Relaxed structures from a DFT study of interstitial H in amorphous In-Zn oxide (In:Zn = 1:2)

They can include metastable forms and reference structures, such as a clean host or a free molecule. Learned potentials proposed many of the starting structures, and made any amorphous part.

A periodic cell (HIn24O84Zn48, charge +1), relaxed in r2SCAN:
157
Lattice="12.4766 0 0 0 12.4766 0 0 0 12.4766" pbc="T T T"
Zn 2.678 7.873 0.027
O 9.545 9.126 0.09
O 8.699 0.631 0.208
O 11.225 11.482 0.229
O 2.719 9.832 0.255
In 0.788 10.603 0.527
In 6.568 0.011 0.599
O 11.967 6.402 0.741
In 7.373 9.218 0.75
O 11.684 2.222 0.854
O 9.243 6.526 0.912
Zn 10.51 5.123 1.037
Zn 9.34 2.333 1.131
O 5.242 9.312 1.221
O 1.628 4.336 1.312
In 7.408 5.656 1.3
Zn 10.73 7.947 1.319
O 4.489 12.239 1.357
O 0.048 8.942 1.571
In 9.639 11.716 1.56
O 4.439 3.042 1.659
In 3.536 5.055 1.719
O 2.901 7.126 1.811
Zn 3.757 10.486 1.81
O 5.479 5.82 1.949
Zn 0.883 7.119 1.909
O 8.081 3.726 1.987
O 7.76 10.937 1.959
In 0.057 3.508 2.24
Zn 6.222 3.01 2.542
In 5.086 7.739 2.549
O 0.85 11.657 2.494
O 6.699 1.088 2.588
O 9.915 1.114 2.657
O 7.224 8.155 2.734
O 10.898 4.585 2.892
Zn 3.074 2.388 3.095
In 11.883 0.485 3.239
Zn 5.19 0.082 3.285
O 1.006 2.048 3.346
O 10.629 7.881 3.314
Zn 11.875 9.589 3.286
O 10.656 11.089 3.382
O 3.215 9.925 3.599
Zn 7.222 10.023 3.63
Zn 8.949 4.109 3.699
Zn 8.215 1.086 3.752
O 3.154 4.282 3.76
O 0.944 6.92 3.888
Zn 8.758 7.626 3.858
Zn 2.15 11.633 3.91
O 3.505 0.708 4.032
O 6.358 4.012 4.173
Zn 2.623 8.082 4.211
In 11.292 6.179 4.438
O 4.351 7.022 4.356
O 5.903 11.088 4.504
Zn 4.835 5.003 4.574
Zn 1.739 5.255 4.582
O 9.11 5.828 4.65
H 0.5 8.394 4.818
O 8.703 2.653 4.945
O 8.45 9.244 4.962
O 0.357 9.346 5.01
Zn 9.583 10.833 5
Zn 0.668 2.519 5.225
O 0.006 4.419 5.224
Zn 4.411 10.138 5.24
O 11.726 1.088 5.305
O 8.466 12.396 5.325
Zn 6.797 2.957 5.701
Zn 9.854 1.386 5.801
O 1.675 11.892 5.847
O 5.771 1.381 6.04
In 3.731 0.927 6.15
O 3.29 8.832 6.158
O 2.291 2.529 6.301
O 2.361 5.973 6.266
Zn 8.511 5.311 6.418
Zn 4.321 6.899 6.366
O 11.44 7.12 6.402
Zn 11.441 9.036 6.535
In 6.644 12.018 6.509
Zn 12.267 12.087 6.495
O 4.762 4.932 6.626
O 10.774 10.822 6.616
Zn 7.697 8.755 6.659
O 4.442 11.449 6.803
Zn 2.984 4.246 7.012
Zn 11.793 4.243 7.012
In 1.955 10.198 7.013
O 5.901 7.924 7.194
O 7.374 3.958 7.306
In 1.019 7.01 7.369
O 8.6 7.082 7.385
O 7.839 10.536 7.515
O 9.988 4.464 7.559
O 9.764 1.115 7.723
Zn 1.481 1.491 7.881
O 0.468 8.964 7.887
Zn 9.491 11.603 7.907
O 0.052 2.792 8.142
Zn 8.855 2.893 8.056
Zn 5.707 4.386 8.267
Zn 4.366 8.645 8.258
O 0.288 0.002 8.401
O 3.306 1.073 8.364
O 12.365 5.666 8.464
In 10.32 6.399 8.511
O 2.798 7.563 8.58
Zn 11.357 1.355 8.809
In 7.05 7.098 8.85
O 6.399 12.386 8.809
O 2.706 4.327 9.006
O 2.462 10.52 9.024
In 4.299 11.73 8.972
Zn 0.787 4.164 9.304
O 5.272 9.806 9.433
O 5.441 5.979 9.509
Zn 3.531 2.577 9.558
O 5.396 3.099 9.688
In 7.292 10.544 9.664
Zn 1.379 8.808 9.759
Zn 6.459 1.471 9.871
O 8.346 2.261 9.855
O 8.541 5.764 9.907
O 8.069 8.601 9.872
O 9.378 11.402 9.925
Zn 1.123 11.626 9.996
In 3.278 6.178 10.068
O 10.852 7.381 10.346
O 11.111 1.431 10.692
Zn 9.259 0.754 10.834
O 0.18 10.02 10.819
In 8.102 3.994 10.903
O 1.565 7.241 10.992
O 4.211 11.831 11.022
O 0.292 4.396 11.126
In 10.628 10.14 11.073
Zn 12.324 6.423 11.296
O 4.249 7.774 11.326
In 8.976 7.333 11.351
O 3.051 2.275 11.464
Zn 11.382 3.163 11.526
Zn 5.58 6.354 11.542
In 4.657 9.858 11.542
O 6.223 1.59 11.811
O 6.744 10.692 11.777
O 1.362 12.367 11.831
O 3.681 5.003 11.899
In 4.956 3.196 12.004
Zn 1.952 3.803 11.975
O 6.556 4.638 12.07
Zn 3.254 0.437 12.246
Zn 12.162 0.72 12.219
O 9.719 3.827 12.228
O 7.047 7.355 12.309

A periodic cell (HIn24O84Zn48, charge +1), relaxed in HSE06:
157
Lattice="12.4766 0 0 0 12.4766 0 0 0 12.4766" pbc="T T T"
Zn 2.694 7.876 0.003
O 9.541 9.119 0.062
O 8.693 0.64 0.222
O 2.705 9.834 0.254
O 11.211 11.496 0.265
In 0.786 10.614 0.541
In 6.567 0.013 0.605
O 11.979 6.4 0.738
In 7.364 9.214 0.744
O 11.668 2.245 0.845
O 9.231 6.527 0.887
Zn 10.504 5.138 1.044
Zn 9.35 2.345 1.134
O 5.235 9.283 1.211
O 1.653 4.273 1.325
In 7.408 5.652 1.272
Zn 10.732 7.94 1.299
O 4.505 12.222 1.362
O 4.448 3.054 1.647
O 0.036 8.957 1.559
In 9.625 11.743 1.584
In 3.539 5.051 1.711
O 2.895 7.104 1.775
Zn 3.762 10.468 1.802
O 5.485 5.82 1.92
Zn 0.883 7.14 1.912
O 7.766 10.926 1.946
O 8.091 3.747 1.989
In 0.055 3.497 2.232
Zn 6.228 3.014 2.539
In 5.093 7.719 2.538
O 0.837 11.669 2.505
O 6.704 1.087 2.59
O 9.929 1.118 2.669
O 7.216 8.161 2.728
O 10.921 4.589 2.885
Zn 3.063 2.399 3.094
Zn 5.189 0.084 3.286
In 11.876 0.471 3.269
O 0.978 2.043 3.344
O 10.623 7.864 3.296
Zn 11.846 9.584 3.276
O 10.639 11.093 3.389
O 3.217 9.942 3.597
Zn 7.219 10.02 3.625
Zn 8.958 4.108 3.704
O 3.151 4.291 3.748
Zn 8.215 1.092 3.763
O 0.944 6.931 3.882
Zn 8.756 7.628 3.857
Zn 2.144 11.634 3.923
O 3.505 0.718 4.043
O 6.342 4 4.176
Zn 2.628 8.099 4.235
O 4.358 7.031 4.342
In 11.295 6.182 4.433
O 5.911 11.091 4.514
Zn 4.825 5 4.583
Zn 1.73 5.263 4.57
O 9.123 5.827 4.651
H 0.482 8.379 4.78
O 8.711 2.651 4.95
O 8.441 9.241 4.965
O 0.337 9.325 4.984
Zn 9.576 10.829 5.021
Zn 0.667 2.516 5.223
O 0.002 4.415 5.215
Zn 4.408 10.149 5.235
O 11.729 1.07 5.319
O 8.462 12.396 5.337
Zn 6.799 2.958 5.702
Zn 9.854 1.375 5.811
O 1.665 11.854 5.865
O 5.779 1.373 6.057
O 3.283 8.829 6.135
In 3.748 0.932 6.155
O 2.303 2.516 6.292
O 2.349 5.968 6.253
Zn 8.527 5.317 6.426
Zn 4.311 6.912 6.369
O 11.46 7.107 6.387
Zn 11.473 9.029 6.529
In 6.64 12.015 6.513
Zn 12.266 12.063 6.511
O 4.755 4.943 6.627
O 10.766 10.805 6.634
Zn 7.705 8.761 6.673
O 4.433 11.454 6.807
Zn 2.979 4.25 7.01
Zn 11.797 4.255 7.009
In 1.999 10.189 7.035
O 5.909 7.923 7.214
O 7.375 3.965 7.302
In 1.028 7.004 7.358
O 8.619 7.084 7.399
O 7.829 10.55 7.524
O 9.993 4.466 7.575
O 9.766 1.124 7.736
Zn 1.487 1.48 7.866
O 0.502 8.953 7.872
Zn 9.486 11.608 7.918
O 0.065 2.794 8.126
Zn 8.846 2.9 8.063
Zn 5.708 4.398 8.267
Zn 4.402 8.608 8.328
O 0.293 0.007 8.41
O 3.312 1.069 8.362
O 12.375 5.669 8.445
In 10.325 6.38 8.517
O 2.829 7.528 8.548
Zn 11.372 1.366 8.809
In 7.068 7.092 8.848
O 6.389 12.383 8.822
O 2.712 4.325 9.005
O 2.462 10.512 9.038
In 4.299 11.732 8.975
Zn 0.792 4.17 9.289
O 5.275 9.828 9.448
O 5.449 5.996 9.504
Zn 3.541 2.576 9.559
O 5.397 3.106 9.688
In 7.284 10.547 9.672
Zn 1.346 8.814 9.76
Zn 6.456 1.48 9.877
O 8.337 2.283 9.868
O 8.523 5.767 9.907
O 8.053 8.605 9.866
O 9.36 11.412 9.942
Zn 1.117 11.621 10.006
In 3.28 6.174 10.058
O 10.843 7.31 10.34
O 11.11 1.433 10.692
Zn 9.254 0.777 10.843
O 0.141 10.034 10.825
In 8.111 4.012 10.906
O 1.569 7.245 10.963
O 4.187 11.814 11.016
O 0.307 4.378 11.115
In 10.609 10.206 11.114
Zn 12.337 6.407 11.296
In 8.976 7.344 11.334
O 4.252 7.792 11.292
O 3.069 2.275 11.464
Zn 11.377 3.17 11.521
Zn 5.579 6.361 11.534
In 4.656 9.866 11.545
O 6.196 1.573 11.816
O 6.735 10.692 11.786
O 1.347 12.365 11.85
O 3.688 5.009 11.885
In 4.96 3.198 12.001
Zn 1.965 3.8 11.973
O 6.56 4.629 12.061
Zn 3.254 0.435 12.238
Zn 12.148 0.727 12.233
O 9.718 3.842 12.22
O 7.052 7.359 12.299

A periodic cell (HIn24O84Zn48, charge +1), relaxed in r2SCAN:
157
Lattice="12.4766 0 0 0 12.4766 0 0 0 12.4766" pbc="T T T"
O 9.569 9.075 0.116
O 8.721 0.576 0.192
O 2.753 9.844 0.208
O 11.249 11.398 0.179
In 0.825 10.592 0.446
O 11.833 6.59 0.609
In 6.585 12.464 0.585
O 11.72 2.178 0.837
In 7.317 9.165 0.84
Zn 10.583 5.158 0.966
Zn 9.315 2.29 1.122
O 9.132 6.405 1.244
O 5.205 9.281 1.216
O 1.494 4.549 1.264
Zn 10.936 8.282 1.333
O 4.494 12.231 1.343
In 7.277 5.52 1.416
In 9.686 11.638 1.536
O 4.406 3.043 1.645
In 3.49 5.054 1.708
O 2.875 7.119 1.735
O 0.227 8.989 1.681
Zn 0.883 6.968 1.815
Zn 3.742 10.488 1.804
O 8.044 3.619 2.022
O 5.388 5.868 2.019
O 7.81 10.884 1.985
H 9.544 6.862 2.078
In 0.084 3.472 2.227
O 6.712 1.037 2.57
O 9.924 1.05 2.627
Zn 6.174 2.927 2.576
In 4.905 7.787 2.636
O 0.899 11.624 2.553
O 10.904 4.545 2.819
O 7.078 8.156 2.86
Zn 3.11 2.381 3.12
O 10.339 7.637 3.081
In 11.893 0.492 3.226
Zn 5.212 0.029 3.27
O 1.033 2.024 3.329
Zn 12.45 9.9 3.386
O 10.786 11.012 3.351
O 3.239 9.945 3.615
Zn 8.229 1.038 3.732
Zn 9.051 4.048 3.661
O 3.088 4.263 3.728
Zn 7.243 10.011 3.679
O 0.806 6.777 3.752
O 3.577 0.738 4.043
Zn 8.597 7.551 3.994
Zn 2.245 11.708 3.958
O 6.237 4.003 4.156
In 11.275 6.2 4.374
O 4.088 7.036 4.381
Zn 2.268 8.202 4.383
O 5.931 11.098 4.512
Zn 4.738 5.033 4.575
Zn 1.677 5.245 4.556
O 9.084 5.751 4.673
O 8.696 2.622 4.915
Zn 9.663 10.792 4.936
O 8.492 9.228 4.998
O 0.713 9.381 5.096
Zn 0.677 2.523 5.22
O 12.422 4.374 5.221
O 11.721 1.099 5.283
Zn 4.442 10.153 5.252
O 8.512 12.344 5.293
Zn 6.805 2.989 5.662
Zn 9.844 1.361 5.798
O 1.749 12.029 5.886
O 5.819 1.406 6.065
In 3.774 0.958 6.175
O 2.273 5.957 6.249
O 2.307 2.547 6.29
O 11.415 7.113 6.344
O 3.392 8.911 6.283
Zn 11.592 9.026 6.341
Zn 8.508 5.275 6.444
Zn 4.256 6.928 6.37
In 6.687 12.036 6.516
Zn 12.292 12.115 6.469
O 4.722 4.969 6.642
O 10.845 10.799 6.556
Zn 7.686 8.767 6.679
O 4.527 11.499 6.802
In 1.872 10.204 6.922
Zn 11.741 4.249 7
Zn 2.946 4.267 7.019
O 5.91 7.921 7.184
O 7.358 3.931 7.313
In 0.972 7.014 7.364
O 8.574 7.066 7.401
O 7.864 10.538 7.528
O 9.964 4.461 7.615
O 9.753 1.089 7.72
Zn 1.478 1.492 7.845
O 0.443 8.953 7.904
Zn 9.554 11.541 7.875
O 0.047 2.808 8.125
Zn 8.838 2.866 8.071
Zn 4.332 8.742 8.173
Zn 5.683 4.359 8.256
O 0.272 0.017 8.389
O 3.298 1.087 8.374
O 12.305 5.724 8.523
In 10.291 6.452 8.502
O 2.822 7.53 8.537
Zn 11.352 1.371 8.791
In 7.009 7.102 8.845
O 6.429 12.389 8.836
O 2.464 10.532 8.945
In 4.306 11.739 8.948
O 2.671 4.335 9.015
Zn 0.747 4.185 9.295
O 5.272 9.814 9.42
O 5.477 5.924 9.544
Zn 3.487 2.585 9.571
O 5.365 3.081 9.695
Zn 1.45 8.815 9.699
In 7.297 10.551 9.669
Zn 6.452 1.472 9.894
O 8.348 2.256 9.882
O 8.005 8.588 9.906
O 9.424 11.338 9.904
Zn 1.137 11.62 9.948
O 8.589 5.781 9.974
In 3.313 6.183 10.041
O 10.803 7.579 10.324
O 11.097 1.435 10.677
Zn 9.269 0.697 10.81
O 0.24 9.995 10.802
In 8.102 3.993 10.925
O 1.586 7.25 10.952
In 10.667 9.991 10.972
O 4.231 11.852 11.003
O 0.234 4.439 11.117
Zn 12.312 6.501 11.19
O 4.292 7.769 11.302
In 8.95 7.365 11.372
O 2.998 2.303 11.485
Zn 11.373 3.15 11.533
In 4.675 9.868 11.526
Zn 5.606 6.361 11.569
O 6.23 1.6 11.837
O 6.759 10.652 11.807
O 1.368 12.367 11.796
O 3.669 5.002 11.893
In 4.928 3.188 11.995
Zn 1.919 3.875 11.958
O 6.54 4.621 12.097
Zn 3.256 0.446 12.222
Zn 12.138 0.674 12.172
O 9.717 3.842 12.263
O 7.112 7.281 12.4
Zn 2.699 7.879 12.46

A periodic cell (HIn24O84Zn48, charge +1), relaxed in HSE06:
157
Lattice="12.4766 0 0 0 12.4766 0 0 0 12.4766" pbc="T T T"
O 9.597 9.049 0.042
O 8.715 0.599 0.22
O 2.737 9.834 0.218
O 11.236 11.455 0.258
In 0.826 10.608 0.481
O 11.863 6.571 0.627
In 6.587 12.452 0.593
O 11.643 2.237 0.826
In 7.319 9.137 0.818
Zn 10.559 5.189 0.985
Zn 9.358 2.319 1.122
O 5.209 9.238 1.201
O 1.537 4.428 1.272
Zn 10.913 8.237 1.316
O 4.514 12.198 1.349
In 7.298 5.512 1.39
O 9.126 6.427 1.359
O 4.418 3.042 1.634
In 9.664 11.695 1.599
In 3.494 5.041 1.688
O 2.868 7.09 1.716
O 0.191 9.009 1.673
Zn 0.881 7.031 1.846
Zn 3.757 10.454 1.802
O 5.401 5.868 1.942
O 8.064 3.627 2.014
O 7.82 10.855 1.952
In 0.064 3.465 2.226
H 9.543 6.847 2.181
O 6.718 1.027 2.575
Zn 6.189 2.925 2.559
In 4.928 7.75 2.619
O 0.872 11.623 2.584
O 9.945 1.071 2.665
O 10.921 4.559 2.825
O 7.084 8.157 2.84
Zn 3.095 2.386 3.107
O 10.393 7.688 3.136
Zn 5.203 0.035 3.272
In 11.885 0.472 3.288
O 0.996 2.012 3.32
Zn 12.397 9.883 3.395
O 10.757 11.031 3.385
O 3.235 9.963 3.622
Zn 9.058 4.062 3.664
O 3.095 4.267 3.712
Zn 7.223 10.005 3.655
Zn 8.225 1.067 3.752
O 0.816 6.802 3.772
O 3.564 0.744 4.048
Zn 8.62 7.58 3.999
Zn 2.23 11.703 3.98
O 6.244 3.998 4.14
In 11.29 6.21 4.385
O 4.123 7.04 4.365
Zn 2.282 8.226 4.41
Zn 1.687 5.256 4.541
O 5.931 11.1 4.512
Zn 4.738 5.012 4.576
O 9.103 5.767 4.662
O 8.703 2.638 4.925
O 8.459 9.246 4.997
Zn 9.639 10.8 4.977
O 0.701 9.402 5.105
Zn 0.688 2.52 5.214
O 12.438 4.371 5.198
O 11.724 1.093 5.317
Zn 4.435 10.16 5.252
O 8.501 12.364 5.311
Zn 6.797 2.994 5.66
Zn 9.841 1.369 5.815
O 1.736 12.014 5.919
O 5.815 1.4 6.063
In 3.781 0.96 6.173
O 2.292 5.963 6.23
O 2.321 2.534 6.282
O 3.378 8.91 6.276
Zn 8.515 5.276 6.428
Zn 4.269 6.919 6.358
O 11.423 7.108 6.355
Zn 11.611 9.023 6.358
In 6.671 12.037 6.508
Zn 12.275 12.097 6.501
O 4.727 4.954 6.63
O 10.826 10.787 6.589
Zn 7.696 8.78 6.696
O 4.52 11.504 6.8
In 1.879 10.195 6.938
Zn 11.77 4.232 6.987
Zn 2.948 4.269 7.014
O 5.907 7.92 7.182
O 7.356 3.94 7.303
In 1.007 7.003 7.363
O 8.587 7.066 7.375
O 7.846 10.565 7.528
O 9.977 4.45 7.587
O 9.754 1.105 7.739
Zn 1.485 1.458 7.828
O 0.467 8.928 7.904
Zn 9.53 11.565 7.889
O 0.067 2.785 8.112
Zn 8.83 2.882 8.074
Zn 4.335 8.721 8.184
Zn 5.684 4.362 8.256
O 0.269 0.007 8.415
O 3.305 1.077 8.369
O 12.347 5.666 8.434
In 10.328 6.42 8.43
O 2.841 7.496 8.527
Zn 11.365 1.375 8.803
In 7.016 7.075 8.802
O 6.401 12.386 8.845
In 4.291 11.729 8.945
O 2.696 4.326 9.009
O 2.444 10.52 8.956
Zn 0.775 4.17 9.274
O 5.253 9.821 9.42
O 5.475 5.937 9.534
Zn 3.507 2.576 9.565
O 5.375 3.088 9.701
Zn 1.4 8.816 9.715
In 7.264 10.557 9.661
O 7.983 8.604 9.828
Zn 6.446 1.475 9.898
O 8.329 2.292 9.892
O 8.515 5.787 9.909
O 9.378 11.387 9.93
In 3.324 6.177 10.043
Zn 1.139 11.616 9.976
O 10.824 7.376 10.264
O 11.089 1.445 10.688
Zn 9.244 0.758 10.83
O 0.181 10.018 10.834
In 8.093 4.039 10.901
O 1.589 7.253 10.938
O 4.181 11.809 10.991
O 0.263 4.409 11.095
In 10.641 10.191 11.074
Zn 12.331 6.452 11.203
In 8.972 7.41 11.237
O 4.31 7.766 11.3
O 3.026 2.28 11.476
Zn 11.345 3.185 11.509
In 4.668 9.859 11.522
Zn 5.64 6.37 11.554
O 6.181 1.555 11.837
O 6.747 10.635 11.806
O 1.345 12.372 11.837
Zn 1.936 3.842 11.949
O 3.666 4.989 11.875
In 4.935 3.184 11.991
O 6.542 4.608 12.094
Zn 3.27 0.435 12.221
Zn 12.134 0.721 12.207
O 9.704 3.917 12.226
O 7.195 7.265 12.353
Zn 2.716 7.87 12.447

A periodic cell (HIn24O84Zn48, charge +1), relaxed in r2SCAN:
157
Lattice="12.4766 0 0 0 12.4766 0 0 0 12.4766" pbc="T T T"
O 9.522 9.116 0.127
O 8.718 0.566 0.179
O 2.731 9.868 0.231
O 11.241 11.414 0.178
In 0.778 10.569 0.52
In 6.581 0.026 0.576
O 11.835 6.397 0.636
O 11.713 2.184 0.844
In 7.335 9.218 0.783
Zn 10.434 5.095 1.039
O 9.165 6.505 0.968
Zn 9.304 2.27 1.127
O 5.204 9.323 1.199
O 1.53 4.48 1.311
In 7.316 5.668 1.345
Zn 10.698 7.941 1.362
O 4.503 12.295 1.355
O 0.068 8.875 1.549
In 9.669 11.615 1.519
O 4.404 3.063 1.652
In 3.502 5.073 1.706
Zn 0.87 6.986 1.705
O 2.858 7.127 1.744
Zn 3.759 10.546 1.78
O 8.023 3.703 1.95
O 7.769 10.93 1.978
O 5.422 5.843 2.091
In 0.03 3.49 2.236
Zn 6.193 2.992 2.533
O 0.922 11.665 2.462
O 9.923 1.024 2.622
O 6.721 1.093 2.571
In 4.953 7.796 2.574
O 7.127 8.178 2.773
O 10.819 4.499 2.877
Zn 3.076 2.405 3.102
In 11.903 0.437 3.199
Zn 5.209 0.103 3.279
O 1.026 2.048 3.325
O 10.579 7.851 3.344
Zn 12.008 9.469 3.338
O 10.759 10.989 3.345
O 3.363 10.084 3.634
Zn 8.236 1.029 3.735
Zn 8.853 4.071 3.669
O 3.128 4.303 3.749
O 0.636 6.58 3.658
Zn 7.211 10.036 3.653
Zn 8.698 7.632 3.838
Zn 2.202 11.714 3.9
O 3.556 0.771 4.067
H 0.646 7.476 4.141
O 6.329 4.014 4.162
In 11.134 6.058 4.446
O 4.159 7.146 4.378
Zn 4.802 5.026 4.536
Zn 2.601 8.44 4.506
O 5.989 11.195 4.542
Zn 1.691 5.206 4.601
O 8.993 5.796 4.637
O 0.711 8.913 4.819
O 8.699 2.62 4.926
Zn 9.629 10.783 4.936
O 8.44 9.237 4.964
Zn 0.665 2.486 5.215
O 12.444 4.353 5.249
O 11.732 1.063 5.262
Zn 4.511 10.277 5.303
O 8.538 12.363 5.312
Zn 6.83 2.995 5.691
Zn 9.871 1.373 5.79
O 1.673 11.886 5.821
O 5.841 1.432 6.108
In 3.805 1.02 6.179
O 2.322 6.016 6.223
O 2.297 2.553 6.296
O 3.455 8.998 6.32
Zn 11.663 8.978 6.269
Zn 8.49 5.315 6.445
Zn 4.362 6.917 6.352
O 11.428 7.059 6.375
O 10.86 10.725 6.515
In 6.73 12.073 6.547
Zn 12.271 12.07 6.453
O 4.746 4.954 6.602
Zn 7.71 8.756 6.666
O 4.491 11.565 6.84
Zn 11.776 4.244 7.039
Zn 2.96 4.292 6.999
In 1.999 10.293 7.089
O 5.93 7.902 7.202
O 7.373 3.959 7.329
In 0.998 7.026 7.366
O 8.598 7.081 7.402
O 7.879 10.533 7.523
O 9.977 4.478 7.578
O 9.78 1.071 7.71
O 0.503 9.004 7.824
Zn 1.482 1.493 7.861
Zn 9.59 11.51 7.867
O 0.051 2.789 8.148
Zn 8.872 2.885 8.071
Zn 4.378 8.685 8.235
Zn 5.69 4.376 8.255
O 3.303 1.107 8.38
O 0.307 12.459 8.366
O 12.346 5.714 8.525
In 10.312 6.446 8.511
O 2.794 7.573 8.566
Zn 11.366 1.33 8.795
O 6.458 12.403 8.837
In 7.05 7.081 8.864
O 2.686 4.348 8.986
In 4.343 11.785 8.995
O 2.503 10.557 9.087
Zn 0.771 4.166 9.306
O 5.288 9.841 9.42
O 5.43 5.964 9.498
Zn 3.499 2.606 9.575
O 5.377 3.095 9.687
Zn 1.423 8.811 9.739
In 7.328 10.544 9.669
Zn 6.482 1.494 9.891
O 8.374 2.258 9.862
O 8.035 8.58 9.912
O 9.444 11.331 9.893
O 8.558 5.752 9.955
Zn 1.105 11.632 10.002
In 3.264 6.187 10.051
O 10.801 7.53 10.341
O 11.125 1.409 10.676
Zn 9.29 0.693 10.805
O 0.216 9.992 10.795
In 8.077 3.969 10.949
O 1.548 7.232 10.979
In 10.652 9.976 11.017
O 4.287 11.898 11.047
O 0.257 4.397 11.117
Zn 12.282 6.447 11.221
O 4.241 7.801 11.275
In 8.933 7.315 11.405
O 3.015 2.307 11.483
Zn 11.373 3.136 11.532
Zn 5.563 6.376 11.512
In 4.669 9.886 11.521
O 6.29 1.671 11.839
O 6.757 10.695 11.783
O 1.366 12.354 11.826
O 3.657 5.017 11.897
In 4.932 3.208 12.001
Zn 1.913 3.844 11.996
O 6.515 4.67 12.08
Zn 3.229 0.449 12.242
Zn 12.148 0.675 12.205
O 9.702 3.765 12.247
O 6.995 7.36 12.346
Zn 2.682 7.913 12.461

A periodic cell (HIn24O84Zn48, charge +1), relaxed in HSE06:
157
Lattice="12.4766 0 0 0 12.4766 0 0 0 12.4766" pbc="T T T"
O 9.524 9.105 0.087
O 8.713 0.581 0.2
O 2.716 9.864 0.24
O 11.227 11.439 0.228
In 0.779 10.586 0.54
In 6.581 0.022 0.585
O 11.864 6.385 0.655
O 11.672 2.213 0.838
In 7.328 9.209 0.767
O 9.164 6.51 0.93
Zn 10.432 5.108 1.043
Zn 9.332 2.288 1.126
O 5.2 9.29 1.194
O 1.574 4.367 1.324
In 7.329 5.665 1.308
Zn 10.698 7.931 1.34
O 4.52 12.272 1.36
O 0.052 8.898 1.541
O 4.417 3.07 1.645
In 9.656 11.653 1.558
In 3.506 5.065 1.695
Zn 0.865 7.033 1.733
O 2.848 7.101 1.723
Zn 3.77 10.524 1.777
O 8.04 3.725 1.949
O 5.433 5.839 2.038
O 7.778 10.912 1.958
In 0.023 3.475 2.233
Zn 6.208 2.997 2.523
O 0.905 11.676 2.479
O 9.939 1.032 2.645
O 6.727 1.09 2.574
In 4.977 7.767 2.562
O 7.132 8.176 2.757
O 10.838 4.505 2.872
Zn 3.06 2.415 3.092
In 11.895 0.418 3.245
Zn 5.207 0.106 3.28
O 0.996 2.037 3.328
O 10.577 7.843 3.326
Zn 11.983 9.464 3.335
O 10.742 10.993 3.365
Zn 7.206 10.03 3.64
O 3.356 10.11 3.639
Zn 8.235 1.04 3.749
Zn 8.864 4.075 3.675
O 3.128 4.31 3.739
O 0.633 6.599 3.672
Zn 8.702 7.634 3.84
Zn 2.197 11.729 3.916
O 3.557 0.786 4.079
O 6.329 4.006 4.16
H 0.639 7.49 4.163
In 11.141 6.064 4.437
O 4.17 7.165 4.359
Zn 2.607 8.462 4.5
O 5.996 11.193 4.543
Zn 4.792 4.989 4.554
Zn 1.686 5.215 4.59
O 9.011 5.798 4.638
O 0.701 8.906 4.809
O 8.71 2.622 4.931
O 8.427 9.236 4.963
Zn 9.618 10.782 4.966
Zn 0.668 2.483 5.217
O 12.444 4.347 5.236
O 11.735 1.05 5.285
Zn 4.502 10.296 5.3
O 8.531 12.366 5.327
Zn 6.839 2.996 5.689
Zn 9.87 1.365 5.802
O 1.652 11.851 5.838
O 5.852 1.427 6.115
In 3.826 1.035 6.184
O 2.321 6.016 6.21
O 2.312 2.544 6.292
Zn 4.368 6.923 6.335
O 3.458 9.001 6.319
Zn 11.679 8.969 6.276
O 11.439 7.049 6.362
Zn 8.505 5.325 6.451
O 10.848 10.71 6.54
In 6.721 12.069 6.546
Zn 12.262 12.052 6.48
O 4.742 4.958 6.599
Zn 7.721 8.761 6.678
O 4.489 11.579 6.838
Zn 2.956 4.3 7.003
Zn 11.785 4.251 7.032
In 2.012 10.277 7.097
O 5.936 7.899 7.209
O 7.375 3.967 7.321
In 1.01 7.017 7.358
O 8.612 7.084 7.412
O 7.866 10.547 7.528
O 9.984 4.477 7.587
O 9.781 1.083 7.725
O 0.521 8.986 7.817
Zn 1.492 1.479 7.852
Zn 9.574 11.523 7.881
O 0.068 2.787 8.134
Zn 8.862 2.893 8.077
Zn 4.385 8.671 8.247
Zn 5.698 4.393 8.257
O 3.313 1.104 8.377
O 0.307 12.465 8.382
O 12.363 5.697 8.48
In 10.322 6.423 8.505
O 2.803 7.551 8.552
Zn 11.381 1.345 8.799
O 6.441 12.397 8.846
In 7.057 7.086 8.86
O 2.699 4.35 8.989
In 4.335 11.778 8.991
O 2.49 10.549 9.085
Zn 0.782 4.17 9.291
O 5.28 9.848 9.421
O 5.433 5.984 9.492
Zn 3.519 2.608 9.572
O 5.387 3.106 9.688
Zn 1.384 8.81 9.741
In 7.308 10.545 9.671
Zn 6.474 1.498 9.893
O 8.359 2.28 9.873
O 8.52 5.759 9.941
O 8.024 8.591 9.895
O 9.414 11.354 9.913
In 3.268 6.192 10.046
Zn 1.102 11.623 10.015
O 10.803 7.412 10.325
O 11.12 1.411 10.68
Zn 9.276 0.728 10.819
O 0.17 10.005 10.805
In 8.083 3.995 10.938
O 1.551 7.236 10.964
O 4.245 11.862 11.033
O 0.277 4.378 11.106
In 10.629 10.087 11.077
Zn 12.295 6.422 11.236
O 4.245 7.809 11.261
In 8.943 7.327 11.369
O 3.041 2.297 11.476
Zn 11.366 3.149 11.521
Zn 5.566 6.374 11.505
In 4.663 9.881 11.518
O 6.245 1.633 11.838
O 6.74 10.691 11.788
O 1.348 12.354 11.847
O 3.666 5.017 11.883
In 4.939 3.206 12.001
Zn 1.931 3.828 11.987
O 6.521 4.653 12.071
Zn 3.234 0.443 12.232
Zn 12.137 0.693 12.224
O 9.699 3.792 12.226
O 7.01 7.361 12.322
Zn 2.695 7.91 12.45
